Relaxed structures from a DFT study of the Σ5 (430)/(100)[001] asymmetric tilt grain boundary in diamond-cubic C

They can include metastable forms and reference structures, such as a clean host or a free molecule. Learned potentials proposed many of the starting structures, and made any amorphous part.

One form of the boundary (C120), relaxed in r2SCAN:
120
Lattice="3.56 0 0 1.78 8.9001 0 -1.0203 3.6382 21.5823" pbc="T T T"
C 4.004 5.071 0.115
C 1.33 6.32 0.291
C 3.999 7.57 0.441
C 4.889 8.813 0.627
C 2.222 1.154 0.803
C 3.12 2.399 0.954
C 2.236 3.648 1.12
C 3.116 4.89 1.37
C 2.227 6.139 1.546
C 3.106 7.403 1.675
C 2.217 8.641 1.885
C 1.327 0.972 2.054
C 0.44 2.218 2.199
C 1.369 3.475 2.336
C 4.033 4.701 2.62
C 1.315 5.972 2.791
C 3.98 7.235 2.884
C 4.892 8.463 3.164
C 2.211 0.789 3.321
C 3.063 2.005 3.435
C 2.221 3.245 3.571
C 3.398 4.189 3.959
C 3.166 7.133 4.129
C 1.959 6.073 4.191
C 2.314 8.327 4.486
C 1.062 3.322 4.612
C 3.1 9.618 4.606
C 0.374 1.967 4.666
C 2.661 5.002 4.996
C 4.336 6.687 5.065
C 1.73 4.046 5.814
C 1.636 7.678 5.81
C 3.529 5.796 5.936
C 3.211 1.901 5.994
C 3.769 9.711 5.99
C 2.568 3.114 6.739
C 2.608 6.747 6.748
C 0.833 4.901 6.769
C 4.414 8.548 6.764
C 0.821 1.366 6.869
C 3.494 4.015 7.644
C 1.718 5.829 7.648
C 3.494 7.63 7.644
C 1.671 2.3 7.712
C 1.755 9.349 7.727
C 2.606 4.933 8.539
C 0.827 6.717 8.541
C 0.809 3.165 8.582
C 2.618 8.479 8.587
C 4.386 10.275 8.583
C 3.496 5.824 9.438
C -0.072 2.267 9.467
C 1.708 4.058 9.451
C 1.721 7.592 9.456
C 3.502 9.379 9.469
C 2.597 3.162 10.344
C 0.824 4.945 10.342
C 2.604 6.707 10.343
C 4.392 8.486 10.352
C 2.607 10.271 10.351
C 1.713 2.267 11.232
C -0.072 4.052 11.23
C 1.715 5.831 11.24
C 3.496 7.594 11.241
C 1.722 9.377 11.238
C 0.817 3.159 12.114
C 2.599 4.946 12.126
C 0.824 6.714 12.145
C 2.612 8.481 12.132
C 4.391 10.271 12.115
C -0.066 2.263 12.999
C 1.702 4.059 12.995
C 3.493 5.821 13.042
C 1.714 7.605 13.043
C 3.511 9.373 13.001
C 2.565 3.189 13.856
C 0.826 4.908 13.938
C 2.601 6.71 13.935
C 0.826 8.524 13.938
C 2.648 10.239 13.87
C 3.499 11.172 14.714
C -0.094 3.99 14.818
C 1.712 5.792 14.835
C 3.487 7.637 14.813
C 1.752 9.424 14.844
C 0.55 2.827 15.592
C 0.791 6.743 15.646
C 1.109 10.637 15.589
C 2.684 4.86 15.773
C 2.59 8.492 15.769
C -0.017 5.852 16.517
C 1.659 7.537 16.586
C 3.946 10.572 16.916
C 1.219 2.92 16.976
C 3.258 9.216 16.971
C 2.006 4.211 17.096
C 2.361 6.465 17.391
C 1.154 5.405 17.453
C 0.922 8.349 17.624
C 2.099 9.293 18.011
C 1.257 10.533 18.147
C 2.108 11.749 18.261
C -0.572 4.075 18.419
C 0.34 5.303 18.699
C 3.004 6.567 18.791
C 0.287 7.837 18.962
C 2.95 9.063 19.246
C 3.88 10.321 19.383
C 2.992 11.566 19.528
C 2.103 3.898 19.698
C 1.214 5.135 19.907
C 2.093 6.399 20.036
C 1.204 7.648 20.212
C 2.084 8.89 20.462
C 1.2 10.139 20.629
C 2.097 11.384 20.779
C -0.569 3.726 20.955
C 0.32 4.968 21.141
C 2.989 6.219 21.291
C 0.316 7.467 21.467

The cleaved cell (C16, net moment 1.1 μB), relaxed in r2SCAN:
16
Lattice="1.78 1.78 0 -1.78 1.78 0 0 0 27.2401" pbc="T T F"
C 0.887 0.893 7.031
C -0.003 0.003 7.804
C -0.893 0.893 8.732
C -0.003 1.783 9.612
C 0.887 0.893 10.506
C -0.003 0.003 11.395
C -0.893 0.893 12.285
C -0.003 1.783 13.175
C 0.887 0.893 14.065
C -0.003 0.003 14.955
C -0.893 0.893 15.845
C -0.003 1.783 16.734
C 0.887 0.893 17.628
C -0.003 0.003 18.508
C -0.893 0.893 19.437
C -0.003 1.783 20.209
